Relaxed surfaces of Sc2Hf5NbN8 (P-3m1)

Miller indices refer to the conventional cell with roughly a = 6.3 Å, c = 10.7 Å. A slab's termination, or an adsorbate's site, needn't be the most stable one. Unless it was free, the lattice is the bulk crystal's, which may come from another functional.

A (10-10) slab with OH added as an adsorbate (HHf20N32Nb4OSc8), relaxed in RPBE with the first 48 atoms held:
66
Lattice="6.3669 0 0 0 10.7105 0 0 0 26.9467" pbc="T T F"
Hf 3.183 8.065 6.457
Nb 0 8.064 6.568
N 1.594 6.619 7.102
N 4.773 6.619 7.102
N 1.578 9.43 7.17
N 4.789 9.43 7.17
Hf 0 5.451 8.139
Hf 3.183 5.458 8.143
Sc 0 0.015 8.173
Sc 3.183 10.704 8.175
N 1.584 4.13 8.985
N 4.783 4.13 8.985
Hf 1.608 8.063 9.042
Hf 4.759 8.063 9.042
N 1.581 1.31 9.06
N 4.785 1.31 9.06
Nb 0 2.683 9.926
Hf 3.183 2.656 9.926
N 0 6.623 9.926
N 3.183 6.631 9.92
N 0 9.405 9.926
N 3.183 9.393 9.928
Sc 1.592 0 10.845
Sc 4.775 0 10.845
Hf 1.592 5.355 10.845
Hf 4.775 5.355 10.845
N 0 1.317 11.762
N 3.183 1.306 11.764
N 0 4.079 11.769
N 3.183 4.088 11.764
Nb 3.183 8.027 11.764
Hf 0 8.055 11.764
Hf 1.592 2.656 12.683
Hf 4.775 2.656 12.683
N 1.587 6.631 12.686
N 4.78 6.631 12.686
N 1.593 9.393 12.682
N 4.774 9.393 12.682
Sc 0 0 13.602
Sc 3.183 0 13.602
Hf 0 5.355 13.602
Hf 3.183 5.355 13.602
N 1.593 1.317 14.522
N 4.774 1.317 14.522
N 1.587 4.079 14.518
N 4.78 4.079 14.518
Hf 1.592 8.055 14.521
Hf 4.775 8.055 14.521
Hf 0 2.656 15.404
Nb 3.183 2.682 15.422
N 0 9.438 15.396
N 3.183 9.439 15.396
N 0 6.561 15.474
N 3.183 6.558 15.471
Sc 1.597 0.023 16.255
Sc 4.77 0.023 16.255
Hf 1.587 5.24 16.295
Hf 4.779 5.24 16.295
N 3.183 1.277 17.217
N 0 1.312 17.322
N 3.183 4.108 17.291
N 0 4.09 17.379
Hf 1.636 2.623 18.034
Hf 4.732 2.623 18.033
O 3.186 2.743 19.645
H 3.188 2.194 20.442

A (10-10) slab with OH added as an adsorbate (HHf20N32Nb4OSc8), relaxed in RPBE with the first 48 atoms held:
66
Lattice="6.3669 0 0 0 10.7105 0 0 0 26.9467" pbc="T T F"
Hf 1.611 2.621 6.47
Hf 4.756 2.621 6.47
N 0 1.288 7.13
N 0 4.1 7.077
N 3.183 4.107 7.081
N 3.183 1.277 7.155
Hf 1.593 5.249 8.15
Hf 4.773 5.249 8.15
Sc 1.598 0.01 8.185
Sc 4.769 0.01 8.185
Hf 0 2.656 9.039
Nb 3.183 2.686 9.031
N 0 6.557 8.978
N 3.183 6.563 8.978
N 3.183 9.436 9.05
N 0 9.435 9.05
N 1.593 1.317 9.925
N 4.774 1.317 9.925
N 1.587 4.079 9.929
N 4.78 4.079 9.929
Hf 1.592 8.055 9.926
Hf 4.775 8.055 9.926
Sc 0 0 10.845
Sc 3.183 0 10.845
Hf 0 5.355 10.845
Hf 3.183 5.355 10.845
Hf 1.592 2.656 11.764
Hf 4.775 2.656 11.764
N 1.587 6.631 11.761
N 4.78 6.631 11.761
N 1.593 9.393 11.765
N 4.774 9.393 11.765
N 0 1.317 12.685
N 3.183 1.306 12.683
N 0 4.079 12.677
N 3.183 4.088 12.683
Nb 3.183 8.027 12.683
Hf 0 8.055 12.683
Sc 1.592 0 13.602
Sc 4.775 0 13.602
Hf 1.592 5.355 13.602
Hf 4.775 5.355 13.602
Nb 0 2.683 14.521
Hf 3.183 2.656 14.521
N 0 6.623 14.521
N 3.183 6.631 14.526
N 0 9.405 14.521
N 3.183 9.393 14.519
N 1.582 1.307 15.384
N 4.786 1.303 15.389
Hf 1.599 8.064 15.422
Hf 4.763 8.058 15.392
N 1.582 4.136 15.458
N 4.779 4.128 15.465
Hf 3.191 5.469 16.303
Hf 6.364 5.469 16.313
Sc 0.007 10.705 16.273
Sc 3.182 10.689 16.262
N 1.583 9.446 17.215
N 1.594 6.602 17.262
N 4.8 9.39 17.28
N 4.764 6.62 17.368
Nb 6.362 8.065 17.974
Hf 3.165 8.063 18.057
O 1.533 7.886 19.588
H 1.426 8.411 20.395

A (10-10) slab with OH added as an adsorbate (HHf20N32Nb4OSc8), relaxed in RPBE with the first 48 atoms held:
66
Lattice="6.3669 0 0 0 10.7105 0 0 0 26.9467" pbc="T T F"
Hf 1.611 2.621 6.47
Hf 4.756 2.621 6.47
N 0 1.288 7.13
N 0 4.1 7.077
N 3.183 4.107 7.081
N 3.183 1.277 7.155
Hf 1.593 5.249 8.15
Hf 4.773 5.249 8.15
Sc 1.598 0.01 8.185
Sc 4.769 0.01 8.185
Hf 0 2.656 9.039
Nb 3.183 2.686 9.031
N 0 6.557 8.978
N 3.183 6.563 8.978
N 3.183 9.436 9.05
N 0 9.435 9.05
N 1.593 1.317 9.925
N 4.774 1.317 9.925
N 1.587 4.079 9.929
N 4.78 4.079 9.929
Hf 1.592 8.055 9.926
Hf 4.775 8.055 9.926
Sc 0 0 10.845
Sc 3.183 0 10.845
Hf 0 5.355 10.845
Hf 3.183 5.355 10.845
Hf 1.592 2.656 11.764
Hf 4.775 2.656 11.764
N 1.587 6.631 11.761
N 4.78 6.631 11.761
N 1.593 9.393 11.765
N 4.774 9.393 11.765
N 0 1.317 12.685
N 3.183 1.306 12.683
N 0 4.079 12.677
N 3.183 4.088 12.683
Nb 3.183 8.027 12.683
Hf 0 8.055 12.683
Sc 1.592 0 13.602
Sc 4.775 0 13.602
Hf 1.592 5.355 13.602
Hf 4.775 5.355 13.602
Nb 0 2.683 14.521
Hf 3.183 2.656 14.521
N 0 6.623 14.521
N 3.183 6.631 14.526
N 0 9.405 14.521
N 3.183 9.393 14.519
N 1.58 1.305 15.388
N 4.787 1.305 15.388
Hf 1.599 8.057 15.402
Hf 4.768 8.056 15.401
N 1.586 4.127 15.467
N 4.781 4.127 15.467
Sc 0 0.022 16.258
Hf 0 5.431 16.291
Hf 3.183 5.484 16.317
Sc 3.184 10.67 16.28
N 1.583 6.619 17.334
N 4.783 6.618 17.336
N 1.572 9.417 17.263
N 4.795 9.417 17.263
Nb 6.366 8.071 17.826
Hf 3.184 8.058 18.135
O 3.167 8.084 20.104
H 3.115 8.133 21.064
